Relaxed surfaces of Nb3ScC4 (Cmmm)

Miller indices refer to the conventional cell with roughly a = 6.4 Å, b = 9.0 Å, c = 3.2 Å. A slab's termination, or an adsorbate's site, needn't be the most stable one. Unless it was free, the lattice is the bulk crystal's, which may come from another functional.

A (201) slab (16 C, 12 Nb and 4 Sc atoms), relaxed in RPBE:
32
Lattice="6.4054 0 0 0.0135 6.4054 0 0 0 21.7719" pbc="T T F"
C 4.765 4.755 7.423
C 1.624 1.62 7.478
C 4.769 1.618 7.482
C 1.628 4.766 7.482
Sc 6.403 6.389 7.454
Nb 3.205 3.199 7.626
Nb 6.397 3.192 7.64
Nb 3.206 6.391 7.64
C 0.011 0.011 9.744
C 3.185 0.001 9.715
C 0.008 3.185 9.715
C 3.182 3.176 9.675
Nb 1.584 1.581 9.766
Nb 4.839 1.556 9.802
Nb 1.566 4.836 9.802
Sc 4.813 4.803 9.792
Nb 0.013 0.013 12.006
Nb 3.163 0.038 11.97
C 1.586 1.583 12.028
Nb 0.044 3.163 11.97
Sc 3.203 3.196 11.98
C 4.818 1.593 12.057
C 1.603 4.814 12.057
C 4.834 4.824 12.097
Nb 4.81 1.609 14.131
Nb 1.619 4.807 14.131
Nb 4.811 4.8 14.146
Sc 1.613 1.61 14.318
C 3.252 3.245 14.348
C 6.388 3.234 14.29
C 3.247 6.381 14.29
C 6.393 6.379 14.294

A (201) slab with H added as an adsorbate (16 C, 1 H, 12 Nb and 4 Sc atoms), relaxed in RPBE with the first 16 atoms held:
33
Lattice="6.4054 0 0 0.0135 6.4054 0 0 0 21.7719" pbc="T T F"
C 1.624 1.62 6.228
C 4.769 1.618 6.232
C 1.628 4.766 6.232
C 4.765 4.755 6.173
Sc 6.403 6.389 6.204
Nb 3.205 3.199 6.376
Nb 6.397 3.192 6.39
Nb 3.206 6.391 6.39
C 3.182 3.176 8.425
C 0.011 0.011 8.494
C 3.185 0.001 8.465
Nb 1.584 1.581 8.516
C 0.008 3.185 8.465
Sc 4.813 4.803 8.542
Nb 4.839 1.556 8.552
Nb 1.566 4.836 8.552
Nb 0.017 0.017 10.739
Nb 3.153 0.049 10.705
Nb 0.055 3.153 10.705
Sc 3.199 3.192 10.747
C 1.599 1.596 10.781
C 4.819 1.593 10.803
C 1.603 4.816 10.803
C 4.825 4.815 10.851
Nb 4.862 1.557 12.864
Nb 4.84 4.83 12.865
Nb 1.567 4.859 12.864
Sc 1.614 1.611 13.04
C 6.401 3.251 13.049
C 3.265 6.394 13.048
C 6.402 6.389 13.066
C 3.247 3.24 13.196
H 3.127 3.116 14.311

A (201) slab with OH added as an adsorbate (16 C, 1 H, 12 Nb, 1 O and 4 Sc atoms), relaxed in RPBE with the first 16 atoms held:
34
Lattice="6.4054 0 0 0.0135 6.4054 0 0 0 21.7719" pbc="T T F"
C 1.624 1.62 6.228
C 4.769 1.618 6.232
C 1.628 4.766 6.232
C 4.765 4.755 6.173
Sc 6.403 6.389 6.204
Nb 3.205 3.199 6.376
Nb 6.397 3.192 6.39
Nb 3.206 6.391 6.39
C 3.182 3.176 8.425
C 0.011 0.011 8.494
C 3.185 0.001 8.465
Nb 1.584 1.581 8.516
C 0.008 3.185 8.465
Sc 4.813 4.803 8.542
Nb 4.839 1.556 8.552
Nb 1.566 4.836 8.552
Nb 3.158 0.038 10.73
C 1.575 1.571 10.75
Nb 0.045 3.158 10.731
Sc 3.193 3.186 10.748
Nb 0.027 0.027 10.79
C 4.816 1.595 10.804
C 1.605 4.813 10.804
C 4.835 4.825 10.832
Nb 4.806 1.615 12.882
Nb 1.625 4.803 12.882
Nb 4.809 4.799 12.901
C 6.376 3.24 13.022
C 3.253 6.369 13.021
C 6.373 6.36 13.015
C 3.268 3.261 13.089
Sc 1.608 1.605 13.52
O 1.568 1.558 15.423
H 1.603 1.675 16.377
